Relaxed surfaces of FeGa3 (P42/mnm)

Miller indices refer to the conventional cell with roughly a = 6.3 Å, c = 6.6 Å. A slab's termination, or an adsorbate's site, needn't be the most stable one. Unless it was free, the lattice is the bulk crystal's, which may come from another functional.

A (001) slab with Ga16 beyond the crystal's formula (4 Fe and 28 Ga atoms, net moment 0.1 μB), relaxed in r2SCAN:
32
Lattice="6.1851 0 0 0 6.1851 0 0 0 27.3087" pbc="T T F"
Ga 5.219 0.953 7.205
Ga 1.132 5.037 7.21
Ga 3.248 3.068 7.504
Ga 2.792 0.453 8.364
Ga 0.63 2.612 8.365
Ga 5.079 4.902 8.648
Ga 5.382 0.967 10.208
Ga 1.144 5.202 10.212
Ga 2.051 1.878 10.511
Ga 3.97 3.79 10.506
Fe 4.06 1.945 12.029
Ga 6.17 2.988 11.972
Fe 2.126 3.878 12.033
Ga 3.155 5.993 11.971
Ga 2.113 1.944 13.564
Ga 4.04 3.873 13.595
Ga 5.238 0.78 13.714
Ga 0.979 5.036 13.745
Fe 0.966 0.786 15.275
Ga 6.122 2.9 15.338
Fe 5.218 5.037 15.279
Ga 3.108 6.08 15.337
Ga 5.308 0.698 16.803
Ga 1.042 4.97 16.797
Ga 1.949 2.109 17.096
Ga 3.895 4.06 17.1
Ga 4.199 1.809 18.661
Ga 0.301 3.546 18.944
Ga 2.463 5.705 18.944
Ga 6.029 6.16 19.805
Ga 1.96 1.944 20.099
Ga 4.059 4.045 20.103

A (001) slab with Ga34 beyond the crystal's formula (8 Fe and 58 Ga atoms), relaxed in r2SCAN:
66
Lattice="8.7471 0 0 0 8.7471 0 0 0 30.378" pbc="T T F"
Ga 2.957 4.412 7.778
Ga 0.208 1.486 8.569
Ga 0.38 4.408 8.595
Ga 0.206 7.334 8.558
Ga 4.542 2.761 9.046
Ga 4.547 6.05 9.058
Ga 4.444 0.035 9.392
Ga 6.624 4.403 9.671
Ga 6.692 1.477 9.826
Ga 6.694 7.347 9.821
Ga 2.153 2.833 10.083
Ga 2.151 5.987 10.083
Ga 1.629 0.031 10.275
Ga 8.624 1.421 11.81
Ga 8.617 7.404 11.813
Ga 4.375 3.108 11.858
Ga 4.376 5.71 11.864
Ga 3.314 0.035 12.015
Ga 5.94 0.036 12.029
Ga 1.438 4.412 12.03
Ga 7.499 4.415 12.015
Ga 2.254 2.171 13.473
Ga 6.626 2.266 13.533
Ga 6.62 6.549 13.543
Ga 2.258 6.645 13.474
Fe 4.478 1.41 13.593
Fe 0.087 3.06 13.558
Fe 0.086 5.773 13.561
Fe 4.478 7.41 13.597
Ga 3.117 0.024 15.105
Ga 5.859 0.025 15.091
Ga 1.478 4.413 15.091
Ga 7.488 4.41 15.127
Ga 0.1 7.423 15.244
Ga 0.101 1.425 15.259
Ga 4.463 3.053 15.274
Ga 4.463 5.787 15.308
Fe 1.469 0.039 16.772
Fe 7.491 0.042 16.776
Ga 2.319 2.19 16.835
Ga 6.627 2.187 16.843
Fe 3.106 4.397 16.815
Fe 5.842 4.397 16.822
Ga 2.225 6.563 16.898
Ga 6.72 6.568 16.91
Ga 0.104 1.503 18.346
Ga 4.471 5.754 18.333
Ga 4.473 3.063 18.356
Ga 0.105 7.617 18.355
Ga 3.171 8.685 18.51
Ga 5.781 8.689 18.508
Ga 1.483 4.181 18.581
Ga 7.458 4.185 18.592
Ga 0.105 5.959 20.117
Ga 2.918 6.451 20.303
Ga 6.035 6.453 20.297
Ga 1.541 2.227 20.547
Ga 7.413 2.227 20.55
Ga 4.47 2.206 20.708
Ga 0.104 8.731 21.024
Ga 2.853 0.097 21.314
Ga 6.098 0.101 21.313
Ga 1.562 4.497 21.788
Ga 7.392 4.498 21.788
Ga 4.481 4.689 21.817
Ga 4.481 7.265 22.631

A (001) slab with Ga34 beyond the crystal's formula (8 Fe and 58 Ga atoms), relaxed in r2SCAN:
66
Lattice="8.7471 0 0 0 8.7471 0 0 0 30.378" pbc="T T F"
Ga 2.927 4.41 7.725
Ga 0.171 1.51 8.611
Ga 0.381 4.411 8.589
Ga 0.168 7.318 8.602
Ga 4.539 2.785 9.028
Ga 4.54 6.036 9.032
Ga 4.397 0.038 9.175
Ga 6.631 4.411 9.676
Ga 6.656 1.478 9.887
Ga 6.656 7.346 9.884
Ga 2.155 2.837 10.094
Ga 2.154 5.986 10.091
Ga 1.727 0.035 10.201
Ga 8.665 1.387 11.819
Ga 8.66 7.44 11.82
Ga 4.369 3.115 11.866
Ga 4.37 5.708 11.867
Ga 5.911 0.036 12.048
Ga 1.448 4.414 12.04
Ga 7.502 4.415 12.023
Ga 3.265 0.037 12.064
Ga 2.258 2.185 13.483
Ga 6.632 2.267 13.52
Ga 2.262 6.634 13.486
Ga 6.627 6.552 13.528
Fe 4.48 1.41 13.591
Fe 0.088 3.061 13.559
Fe 0.087 5.771 13.561
Fe 4.48 7.413 13.595
Ga 3.12 0.03 15.114
Ga 5.859 0.03 15.095
Ga 1.479 4.41 15.094
Ga 7.488 4.409 15.128
Ga 0.1 7.427 15.239
Ga 0.1 1.424 15.261
Ga 4.467 3.052 15.271
Ga 4.467 5.785 15.301
Fe 1.469 0.041 16.781
Fe 7.492 0.042 16.782
Fe 3.111 4.398 16.816
Fe 5.841 4.397 16.822
Ga 2.319 2.197 16.852
Ga 6.628 2.192 16.86
Ga 2.245 6.567 16.883
Ga 6.703 6.572 16.892
Ga 0.106 1.462 18.33
Ga 4.474 3.063 18.347
Ga 4.474 5.756 18.33
Ga 0.106 7.55 18.299
Ga 3.181 8.68 18.501
Ga 5.777 8.683 18.507
Ga 1.444 4.239 18.568
Ga 7.504 4.238 18.574
Ga 0.103 6.074 20.216
Ga 2.911 6.467 20.282
Ga 6.046 6.459 20.283
Ga 1.537 2.198 20.483
Ga 7.421 2.195 20.486
Ga 4.483 2.208 20.699
Ga 2.875 0.103 21.347
Ga 6.09 0.096 21.345
Ga 0.11 8.688 21.258
Ga 1.593 4.465 21.747
Ga 7.378 4.458 21.764
Ga 4.477 4.686 21.792
Ga 4.48 7.221 22.658

A (001) slab with Ga34 beyond the crystal's formula (8 Fe and 58 Ga atoms, net moment 1.2 μB), relaxed in r2SCAN:
66
Lattice="8.7471 0 0 0 8.7471 0 0 0 30.378" pbc="T T F"
Ga 2.911 4.416 7.668
Ga 0.139 1.522 8.634
Ga 0.35 4.415 8.556
Ga 0.139 7.312 8.627
Ga 4.52 2.797 9.013
Ga 4.52 6.035 9.02
Ga 4.377 0.043 9.095
Ga 6.609 4.417 9.681
Ga 6.624 1.482 9.906
Ga 6.625 7.353 9.899
Ga 2.136 2.865 10.061
Ga 2.133 5.966 10.061
Ga 1.755 0.041 10.169
Ga 8.685 1.405 11.79
Ga 4.361 3.109 11.842
Ga 4.364 5.717 11.846
Ga 8.682 7.426 11.786
Ga 5.918 0.037 12.049
Ga 1.486 4.415 12.049
Ga 7.525 4.415 12.008
Ga 3.243 0.037 12.076
Ga 2.265 2.193 13.499
Ga 6.642 2.269 13.51
Ga 2.271 6.631 13.501
Ga 6.637 6.553 13.512
Fe 4.486 1.416 13.585
Fe 0.095 3.063 13.558
Fe 0.094 5.773 13.555
Fe 4.487 7.412 13.587
Ga 3.127 0.03 15.113
Ga 5.862 0.03 15.094
Ga 1.482 4.412 15.095
Ga 7.495 4.412 15.124
Ga 0.105 7.43 15.238
Ga 0.104 1.427 15.263
Ga 4.475 3.054 15.273
Ga 4.474 5.786 15.296
Fe 1.478 0.045 16.788
Fe 7.496 0.046 16.786
Fe 3.113 4.402 16.824
Fe 5.851 4.401 16.821
Ga 2.332 2.198 16.868
Ga 6.624 2.191 16.863
Ga 2.249 6.572 16.885
Ga 6.708 6.577 16.88
Ga 0.104 1.475 18.336
Ga 4.485 5.795 18.317
Ga 0.105 7.555 18.311
Ga 4.484 3.089 18.367
Ga 3.186 8.664 18.52
Ga 5.79 8.664 18.52
Ga 1.463 4.235 18.6
Ga 7.497 4.235 18.593
Ga 0.105 6.061 20.216
Ga 2.931 6.436 20.312
Ga 6.032 6.435 20.318
Ga 1.54 2.187 20.489
Ga 7.416 2.192 20.488
Ga 4.479 2.194 20.705
Ga 2.876 0.082 21.342
Ga 6.087 0.082 21.339
Ga 0.107 8.686 21.267
Ga 1.584 4.451 21.767
Ga 7.379 4.451 21.773
Ga 4.481 4.669 21.833
Ga 4.48 7.223 22.706

A (001) slab with Ga28 beyond the crystal's formula (8 Fe and 52 Ga atoms), relaxed in r2SCAN:
60
Lattice="6.1851 0 0 0 12.3702 0 0 0 27.3087" pbc="T T F"
Ga 0.569 7.075 7.198
Ga 5.307 11.241 7.422
Ga 3.654 9.379 7.695
Ga 1.174 9.466 7.834
Ga 3.548 0.438 8.342
Ga 5.691 1.829 8.494
Ga 0.358 4.307 8.514
Ga 2.429 5.761 8.486
Ga 4.57 7.057 8.453
Ga 1.22 11.995 8.689
Ga 0.915 7.519 9.924
Ga 4.959 11.277 10.166
Ga 4.91 5.195 10.269
Ga 2.081 3.952 10.445
Ga 3.808 8.333 10.479
Ga 1.936 10.221 10.461
Ga 4.012 2.052 10.59
Ga 0.477 0.917 10.837
Ga 2.795 6.169 11.934
Ga 6.098 3.274 11.984
Fe 1.876 8.299 12.009
Ga 5.948 9.213 11.963
Fe 3.859 10.212 12.008
Ga 2.966 12.365 11.972
Fe 2.037 2.144 12.086
Fe 3.9 4.089 12.055
Ga 3.982 2.123 13.534
Ga 1.888 10.219 13.516
Ga 1.999 4.072 13.633
Ga 3.812 8.299 13.573
Ga 0.72 7.164 13.736
Ga 5.091 11.391 13.676
Ga 0.889 0.969 13.775
Ga 4.98 5.244 13.792
Fe 5.129 0.948 15.223
Ga 6.059 3.098 15.336
Fe 0.766 5.251 15.301
Ga 2.856 6.25 15.346
Fe 4.968 7.164 15.3
Fe 0.807 11.373 15.253
Ga 3.006 12.189 15.325
Ga 5.888 9.294 15.374
Ga 3.569 2.176 16.472
Ga 0.919 1.041 16.719
Ga 5.029 5.241 16.848
Ga 0.715 7.129 16.83
Ga 5.173 11.511 16.863
Ga 1.817 10.268 17.04
Ga 1.866 4.186 17.143
Ga 4.007 7.944 17.385
Ga 4.312 3.468 18.619
Ga 2.598 1.264 18.815
Ga 5.521 9.702 18.822
Ga 3.451 11.156 18.795
Ga 1.477 8.406 18.856
Ga 0.456 2.655 18.967
Ga 4.267 5.997 19.475
Ga 0.562 6.084 19.614
Ga 2.214 4.222 19.887
Ga 3.662 8.387 20.11

A (001) slab with Ga28 beyond the crystal's formula (8 Fe and 52 Ga atoms, net moment 1.1 μB), relaxed in r2SCAN:
60
Lattice="6.1851 0 0 0 12.3702 0 0 0 27.3087" pbc="T T F"
Ga 0.553 7.114 7.25
Ga 5.338 11.212 7.51
Ga 3.638 9.39 7.646
Ga 1.162 9.519 7.852
Ga 3.618 0.535 8.274
Ga 5.8 1.824 8.449
Ga 0.385 4.265 8.446
Ga 2.403 5.755 8.445
Ga 4.532 7.092 8.446
Ga 1.324 12.054 8.64
Ga 0.947 7.544 9.925
Ga 4.863 5.115 10.136
Ga 4.905 11.251 10.171
Ga 2.076 3.942 10.402
Ga 4.001 2.016 10.549
Ga 3.81 8.355 10.486
Ga 1.916 10.265 10.467
Ga 0.456 0.815 10.847
Ga 6.084 3.248 11.918
Ga 2.793 6.173 11.914
Fe 3.894 4.084 12.006
Fe 1.873 8.309 12.007
Ga 5.947 9.221 11.972
Ga 2.964 12.364 11.995
Fe 2.016 2.13 12.062
Fe 3.846 10.21 12.052
Ga 3.967 2.128 13.526
Ga 1.982 4.061 13.589
Ga 3.801 8.285 13.586
Ga 1.881 10.218 13.558
Ga 0.709 7.177 13.723
Ga 5.075 11.402 13.72
Ga 0.875 0.964 13.783
Ga 4.974 5.244 13.751
Fe 5.109 0.963 15.247
Ga 6.056 3.099 15.314
Fe 0.754 5.253 15.257
Ga 2.854 6.241 15.337
Fe 4.965 7.154 15.302
Fe 0.802 11.379 15.303
Ga 5.885 9.29 15.395
Ga 2.991 12.214 15.391
Ga 3.548 2.277 16.462
Ga 0.909 1.076 16.759
Ga 5.009 5.198 16.841
Ga 0.718 7.108 16.823
Ga 5.169 11.521 16.907
Ga 1.812 4.212 17.138
Ga 1.771 10.348 17.172
Ga 4.04 7.919 17.384
Ga 4.417 3.409 18.668
Ga 2.707 1.269 18.859
Ga 1.439 8.371 18.862
Ga 5.496 9.708 18.864
Ga 3.478 11.198 18.863
Ga 0.525 2.557 19.035
Ga 4.255 5.944 19.457
Ga 0.546 6.073 19.663
Ga 2.245 4.251 19.799
Ga 3.645 8.349 20.058

A (111) slab (24 Fe and 72 Ga atoms), relaxed in r2SCAN+rVV10:
96
Lattice="8.7228 0 0 0 15.5973 0 0 0 24.9868" pbc="T T F"
Ga 2.205 1.409 7.207
Ga 6.518 1.409 7.207
Ga 4.361 2.601 7.307
Ga 0 9.613 7.491
Ga 1.404 6.822 8.121
Ga 7.319 6.822 8.121
Ga 2.918 14.373 8.085
Ga 5.804 14.373 8.085
Fe 4.361 12.535 8.201
Fe 0 4.874 8.259
Ga 0 2.385 8.427
Ga 4.361 10.131 8.358
Ga 2.141 11.788 8.508
Ga 6.582 11.788 8.508
Ga 2.177 4.131 8.584
Ga 6.546 4.131 8.584
Ga 0 13.691 8.843
Fe 1.228 0.197 8.938
Fe 7.495 0.197 8.938
Ga 4.361 5.899 8.864
Fe 3.258 8.023 9.052
Fe 5.464 8.023 9.052
Fe 0 11.317 9.325
Fe 4.361 3.631 9.429
Ga 2.959 1.62 9.845
Ga 5.763 1.62 9.845
Ga 1.457 9.38 9.8
Ga 7.266 9.38 9.8
Ga 0 5.139 10.535
Ga 4.361 12.85 10.486
Ga 2.067 14.545 10.704
Ga 6.656 14.545 10.704
Ga 2.305 6.79 10.768
Ga 6.418 6.79 10.768
Ga 0 0.847 10.922
Ga 4.361 8.647 11.033
Ga 1.365 11.941 11.341
Ga 7.358 11.941 11.341
Ga 2.993 4.175 11.424
Ga 5.73 4.175 11.424
Fe 0 9.912 11.697
Fe 4.361 2.126 11.762
Ga 0 7.599 12.161
Ga 4.361 15.374 12.157
Ga 2.181 1.701 12.493
Ga 6.542 1.701 12.493
Fe 1.405 5.616 12.524
Fe 7.318 5.616 12.524
Ga 2.181 9.499 12.493
Ga 6.542 9.499 12.493
Fe 2.957 13.383 12.463
Fe 5.766 13.383 12.463
Ga 0 3.625 12.829
Ga 4.361 11.4 12.825
Fe 0 1.275 13.225
Fe 4.361 9.087 13.29
Ga 2.996 7.058 13.646
Ga 5.726 7.058 13.646
Ga 1.369 14.824 13.563
Ga 7.354 14.824 13.563
Ga 0 10.352 13.954
Ga 4.361 2.555 14.065
Ga 2.056 12.209 14.219
Ga 6.667 12.209 14.219
Ga 2.294 4.454 14.283
Ga 6.428 4.454 14.283
Ga 0 6.149 14.5
Ga 4.361 13.86 14.451
Ga 1.402 1.782 15.141
Ga 7.321 1.782 15.141
Ga 2.905 9.619 15.186
Ga 5.818 9.619 15.186
Fe 0 15.368 15.558
Fe 4.361 7.682 15.662
Fe 1.103 10.976 15.935
Fe 7.62 10.976 15.935
Fe 3.133 3.205 16.049
Fe 5.589 3.205 16.049
Ga 4.361 5.308 16.144
Ga 0 13.1 16.123
Ga 2.185 14.868 16.403
Ga 6.538 14.868 16.403
Ga 2.22 7.211 16.479
Ga 6.502 7.211 16.479
Ga 4.361 1.017 16.56
Ga 0 8.868 16.629
Fe 4.361 14.125 16.728
Fe 0 6.464 16.786
Ga 1.443 4.626 16.902
Ga 7.28 4.626 16.902
Ga 2.957 12.176 16.866
Ga 5.766 12.176 16.866
Ga 4.361 9.385 17.495
Ga 0 0.801 17.68
Ga 2.157 1.993 17.78
Ga 6.566 1.993 17.78

A (111) slab (12 Fe and 36 Ga atoms), relaxed in r2SCAN+rVV10 with the first 16 atoms held:
48
Lattice="8.7228 0 0 4.3614 7.7987 0 0 0 24.3016" pbc="T T F"
Ga 3.007 4.189 10.686
Ga 5.716 4.189 10.686
Fe 4.361 2.156 10.964
Ga 8.723 7.626 11.371
Ga 2.181 1.701 11.638
Ga 6.542 1.701 11.638
Fe 7.355 5.6 11.638
Fe 10.09 5.6 11.638
Ga 8.723 3.575 11.905
Fe 8.723 1.246 12.312
Ga 5.716 7.012 12.59
Ga 11.73 7.012 12.59
Ga 4.361 2.65 13.275
Ga 6.542 4.381 13.446
Ga 10.904 4.381 13.446
Ga 8.723 6.111 13.616
Ga 7.264 6.69 7.282
Ga 10.182 6.69 7.282
Fe 8.723 4.776 7.361
Ga 8.723 2.34 7.499
Ga 6.483 4.021 7.774
Ga 10.963 4.021 7.774
Ga 4.361 5.824 7.996
Fe 1.113 0.182 8.141
Fe 7.61 0.182 8.141
Ga 2.964 1.609 8.807
Ga 5.759 1.609 8.807
Fe 4.361 3.619 8.763
Ga 8.723 5.111 9.641
Ga 6.457 6.797 9.884
Ga 10.989 6.797 9.884
Ga 8.723 0.841 10.089
Ga 1.39 1.738 14.284
Ga 7.333 1.738 14.284
Fe 4.361 7.542 14.633
Ga 4.361 5.203 15.133
Fe 3.015 3.17 15.249
Fe 5.708 3.17 15.249
Ga 4.361 1.031 15.499
Ga 6.501 7.132 15.524
Ga 10.944 7.132 15.524
Fe 8.723 6.467 15.883
Ga 7.328 4.621 16.063
Ga 10.118 4.621 16.063
Ga 8.723 0.764 16.796
Ga 2.122 1.988 17.112
Ga 6.601 1.988 17.112
Ga 4.361 3.117 17.344

A (212) slab (20 Fe and 60 Ga atoms), relaxed in r2SCAN+rVV10 with the first 24 atoms held:
80
Lattice="8.9354 0 0 -4.2577 13.1184 0 0 0 24.6314" pbc="T T F"
Fe 4.22 7.084 10.546
Ga 0.866 10.332 10.487
Ga 7.588 3.813 10.599
Ga 4.888 3.036 11.267
Ga -1.709 9.596 11.267
Ga 2.188 2.26 11.934
Ga 4.652 8.859 12.046
Fe 1.297 12.107 11.987
Ga 5.334 5.631 12.188
Ga 0.42 0.136 12.316
Ga 6.656 1.16 12.332
Fe -0.247 2.365 12.253
Ga 2.759 6.696 12.316
Ga -1.138 12.231 12.3
Ga 0.184 7.76 12.444
Fe -3.17 11.026 12.378
Fe 4.22 1.284 12.645
Ga 0.866 4.532 12.585
Ga 3.33 11.131 12.698
Ga 7.227 3.795 13.365
Ga 0.63 10.355 13.365
Ga -2.07 9.578 14.032
Ga 4.652 3.059 14.144
Fe 1.297 6.307 14.085
Ga 0 1.451 7.167
Ga -0.506 7.442 7.73
Ga 6.354 0.563 7.775
Ga 2.753 10.422 7.834
Ga 0.267 11.679 7.821
Ga -2.275 12.802 7.824
Ga 0.149 3.772 8.026
Ga 7.109 5.264 8
Fe 5.122 10.89 7.995
Fe 4.063 0.827 8.095
Ga -1.71 9.829 8.07
Ga 4.84 6.362 8.249
Fe 0.623 9.411 8.379
Ga 5.079 2.903 8.525
Fe 4.153 12.724 8.459
Ga 2.45 2.291 8.935
Ga 4.767 8.805 8.941
Ga 2.217 8.018 9.725
Fe 5.564 4.742 9.854
Ga -0.075 1.479 9.976
Ga 3.125 4.921 10.071
Fe -0.22 8.201 10.102
Fe 1.069 3.7 10.22
Ga 0.402 5.924 10.155
Ga -3.627 11.426 10.187
Ga 2.668 12.448 10.191
Ga 4.394 0.438 10.34
Ga 6.674 6.96 10.282
Ga 1.051 12.974 14.315
Ga 2.786 1.017 14.427
Ga 0.132 1.963 14.432
Fe 5.773 5.214 14.425
Ga -1.141 6.41 14.369
Fe 4.444 9.739 14.432
Ga 5.073 7.463 14.504
Ga 2.418 8.486 14.518
Ga 3.336 5.298 14.704
Fe -0.045 8.59 14.826
Ga -3.392 11.93 14.757
Ga 0.596 4.556 15.597
Ga 2.993 11.111 15.701
Fe 1.233 0.741 16.107
Ga 6.885 3.637 16.181
Ga 0.372 10.441 16.151
Fe 4.443 3.969 16.419
Ga 1.109 7.066 16.424
Ga 5.502 9.688 16.53
Fe 0.097 2.525 16.636
Fe 1.322 12.529 16.556
Ga -1.534 8.021 16.67
Ga 7.667 0.546 16.766
Ga 5.101 1.724 16.848
Ga 5.762 5.985 16.757
Ga -1.059 12.749 16.753
Ga 2.482 2.754 16.855
Ga 2.95 5.529 17.359

A (112) slab (32 Fe and 96 Ga atoms), relaxed in r2SCAN+rVV10:
128
Lattice="8.7228 0 0 0 21.715 0 0 0 24.528" pbc="T T F"
Fe 1.073 20.183 7.271
Fe 7.65 20.183 7.271
Ga 0 0.626 7.414
Ga 4.361 17.189 7.741
Ga 4.361 6.609 7.797
Fe 0 2.923 7.913
Ga 2.256 2.125 8.02
Ga 6.467 2.125 8.02
Ga 0 11.413 7.994
Ga 2.288 12.901 7.985
Ga 6.435 12.901 7.985
Fe 0 13.68 7.96
Ga 2.068 18.265 8.144
Ga 6.655 18.265 8.144
Ga 1.394 4.715 8.387
Ga 7.329 4.715 8.387
Ga 2.063 7.692 8.435
Ga 6.66 7.692 8.435
Ga 1.386 15.474 8.438
Ga 7.337 15.474 8.438
Ga 2.941 21.213 8.406
Ga 5.782 21.213 8.406
Ga 3.019 10.201 8.46
Ga 5.704 10.201 8.46
Fe 4.361 1.443 8.814
Fe 4.361 12.201 8.813
Ga 4.361 3.85 8.983
Ga 0 9.175 8.992
Ga 4.361 14.604 9.058
Ga 0 19.96 9.285
Fe 2.978 5.822 9.639
Fe 5.744 5.822 9.639
Fe 2.99 16.61 9.647
Fe 5.733 16.61 9.647
Ga 4.361 18.64 10.117
Ga 0 2.46 10.186
Ga 4.361 7.797 10.291
Ga 0 13.328 10.262
Fe 4.361 10.126 10.545
Fe 4.361 20.975 10.465
Ga 2.972 1.304 10.78
Ga 5.751 1.304 10.78
Ga 2.969 12.149 10.814
Ga 5.753 12.149 10.814
Ga 2.234 4.003 10.953
Ga 6.489 4.003 10.953
Ga 2.156 9.5 10.98
Ga 6.567 9.5 10.98
Ga 2.248 14.836 11.008
Ga 6.475 14.836 11.008
Ga 1.376 17.663 11.003
Ga 7.347 17.663 11.003
Ga 2.192 20.321 10.974
Ga 6.53 20.321 10.974
Ga 1.356 6.794 11.052
Ga 7.367 6.794 11.052
Fe 0 8.792 11.441
Fe 0 19.659 11.518
Ga 4.361 5.534 11.662
Ga 4.361 16.418 11.703
Ga 0 0.285 11.86
Ga 0 11.129 11.86
Fe 1.372 2.28 12.239
Fe 7.351 2.28 12.239
Fe 1.372 13.119 12.289
Fe 7.351 13.119 12.289
Ga 0 4.269 12.668
Ga 0 15.114 12.668
Ga 4.361 20.695 12.825
Ga 4.361 9.864 12.866
Fe 0 17.454 13.01
Fe 0 6.606 13.087
Ga 2.248 0.562 13.52
Ga 6.475 0.562 13.52
Ga 2.156 5.898 13.548
Ga 6.567 5.898 13.548
Ga 1.356 8.605 13.476
Ga 7.367 8.605 13.476
Ga 1.376 19.451 13.525
Ga 7.347 19.451 13.525
Ga 2.234 11.395 13.575
Ga 6.489 11.395 13.575
Ga 2.192 16.792 13.554
Ga 6.53 16.792 13.554
Ga 2.969 3.25 13.714
Ga 5.753 3.25 13.714
Ga 2.972 14.094 13.748
Ga 5.751 14.094 13.748
Fe 4.361 5.273 13.983
Fe 4.361 16.138 14.063
Ga 4.361 7.602 14.237
Ga 0 2.07 14.266
Ga 0 12.938 14.342
Ga 4.361 18.473 14.411
Fe 2.978 9.576 14.888
Fe 5.744 9.576 14.888
Fe 2.99 20.504 14.881
Fe 5.733 20.504 14.881
Ga 0 17.154 15.243
Ga 4.361 0.795 15.47
Ga 0 6.224 15.536
Ga 4.361 11.548 15.545
Fe 4.361 3.198 15.715
Fe 4.361 13.956 15.714
Ga 3.019 5.197 16.068
Ga 5.704 5.197 16.068
Ga 2.063 7.706 16.093
Ga 6.66 7.706 16.093
Ga 1.394 10.684 16.141
Ga 7.329 10.684 16.141
Ga 2.941 15.901 16.122
Ga 5.782 15.901 16.122
Ga 1.386 21.639 16.09
Ga 7.337 21.639 16.09
Ga 2.068 18.848 16.384
Ga 6.655 18.848 16.384
Ga 2.288 2.498 16.543
Ga 6.435 2.498 16.543
Ga 0 3.985 16.534
Ga 2.256 13.274 16.508
Ga 6.467 13.274 16.508
Fe 0 1.719 16.568
Fe 0 12.475 16.615
Ga 4.361 8.789 16.731
Ga 4.361 19.924 16.787
Ga 0 14.773 17.114
Fe 1.073 16.93 17.257
Fe 7.65 16.93 17.257

A (101) slab (12 Fe and 36 Ga atoms), relaxed in r2SCAN+rVV10 with the first 16 atoms held:
48
Lattice="6.168 0 0 0 8.9354 0 0 0 26.479" pbc="T T F"
Fe 5.201 1.087 11.533
Fe 4.051 5.555 11.533
Ga 4.041 3.12 11.869
Ga 5.21 7.588 11.869
Ga 3.084 0.42 12.232
Ga 0 4.888 12.232
Ga 0.957 2.188 12.596
Ga 2.126 6.656 12.596
Fe 2.117 4.22 12.932
Fe 0.967 8.688 12.932
Ga 5.21 0.866 13.981
Ga 4.041 5.334 13.981
Ga 3.084 2.759 14.464
Ga 0 7.227 14.464
Ga 2.126 0.184 14.946
Ga 0.957 4.652 14.946
Ga 5.096 2.525 7.113
Ga 4.156 6.993 7.113
Fe 3.921 0.435 7.366
Fe 5.331 4.903 7.366
Ga 3.04 4.45 7.54
Ga 0.044 8.918 7.54
Ga 2.062 1.93 7.849
Ga 1.022 6.398 7.849
Fe 0.873 3.955 8.364
Fe 2.211 8.423 8.364
Ga 4.094 0.603 9.597
Ga 5.158 5.071 9.597
Ga 0.048 2.468 9.935
Ga 3.036 6.935 9.935
Ga 2.12 4.371 10.428
Ga 0.964 8.839 10.428
Fe 4.041 1.273 15.969
Fe 5.211 5.74 15.969
Ga 5.198 3.317 16.301
Ga 4.054 7.785 16.301
Ga 0.011 0.611 16.801
Ga 3.073 5.079 16.801
Ga 2.142 2.44 17.068
Ga 0.942 6.908 17.068
Fe 0.896 4.437 17.478
Fe 2.188 8.905 17.478
Ga 4.122 1.207 18.421
Ga 5.13 5.675 18.421
Ga 5.96 2.918 19.013
Ga 3.292 7.386 19.013
Ga 1.363 0.967 19.438
Ga 1.721 5.434 19.438

A (212) slab (20 Fe and 60 Ga atoms), relaxed in r2SCAN+rVV10 with the first 28 atoms held:
80
Lattice="8.9354 0 0 -4.2577 13.1184 0 0 0 23.9641" pbc="T T F"
Ga 4.888 3.036 10.599
Ga -1.709 9.596 10.599
Ga 2.188 2.26 11.267
Fe 1.297 12.107 11.319
Ga 4.652 8.859 11.379
Ga 5.334 5.631 11.52
Ga 0.42 0.136 11.648
Fe -0.247 2.365 11.586
Ga 2.759 6.696 11.648
Ga -1.138 12.231 11.633
Ga 6.656 1.16 11.664
Fe -3.17 11.026 11.711
Ga 0.184 7.76 11.776
Ga 0.866 4.532 11.918
Fe 4.22 1.284 11.977
Ga 3.33 11.131 12.03
Ga 7.227 3.795 12.698
Ga 0.63 10.355 12.698
Fe 1.297 6.307 13.418
Ga -2.07 9.578 13.365
Ga 4.652 3.059 13.477
Ga 1.076 12.949 13.619
Ga 2.759 0.895 13.747
Ga -1.138 6.431 13.731
Ga 5.098 7.455 13.747
Fe 4.43 9.683 13.684
Fe 5.765 5.226 13.809
Ga 2.398 8.479 13.763
Ga -0.407 7.407 7.076
Ga -2.341 12.924 7.149
Ga 6.454 0.652 7.194
Ga 7.063 5.277 7.247
Ga 2.748 10.536 7.195
Ga 0.256 11.732 7.183
Fe 5.15 10.898 7.278
Fe 4.078 0.882 7.421
Ga -0.001 3.675 7.448
Ga -1.686 9.847 7.427
Ga 4.81 6.347 7.551
Fe 0.619 9.443 7.772
Fe 4.17 12.703 7.842
Ga 5.086 2.961 7.85
Ga 2.455 2.324 8.248
Ga 4.761 8.821 8.226
Ga 2.223 8.067 9.06
Ga -0.069 1.48 9.229
Fe 5.58 4.776 9.222
Ga 3.114 4.943 9.394
Ga 0.373 5.931 9.446
Fe -0.2 8.254 9.43
Fe 1.06 3.695 9.54
Ga -3.625 11.406 9.503
Ga -2.259 6.98 9.62
Ga 2.711 12.476 9.562
Ga 4.397 0.457 9.663
Fe 4.211 7.114 9.825
Ga 0.823 10.47 9.834
Ga 7.567 3.805 9.978
Ga 0.138 1.93 13.757
Ga -3.42 11.892 13.983
Ga 3.338 5.312 14.058
Fe -0.043 8.604 14.154
Ga 0.59 4.563 14.927
Ga 3.006 11.06 15.035
Fe 1.236 0.658 15.503
Ga 6.91 3.608 15.542
Ga 0.369 10.457 15.464
Fe 4.455 3.964 15.764
Ga 1.091 7.08 15.757
Fe 0.139 2.504 15.926
Ga 5.362 9.496 15.877
Fe 1.343 12.532 15.869
Ga -1.551 7.936 15.969
Ga 7.635 0.588 16.09
Ga 2.498 2.758 16.146
Ga 5.124 1.737 16.225
Ga 5.809 5.929 16.155
Ga -0.945 12.818 16.164
Ga 2.94 5.527 16.692
Ga -3.549 11.86 16.728
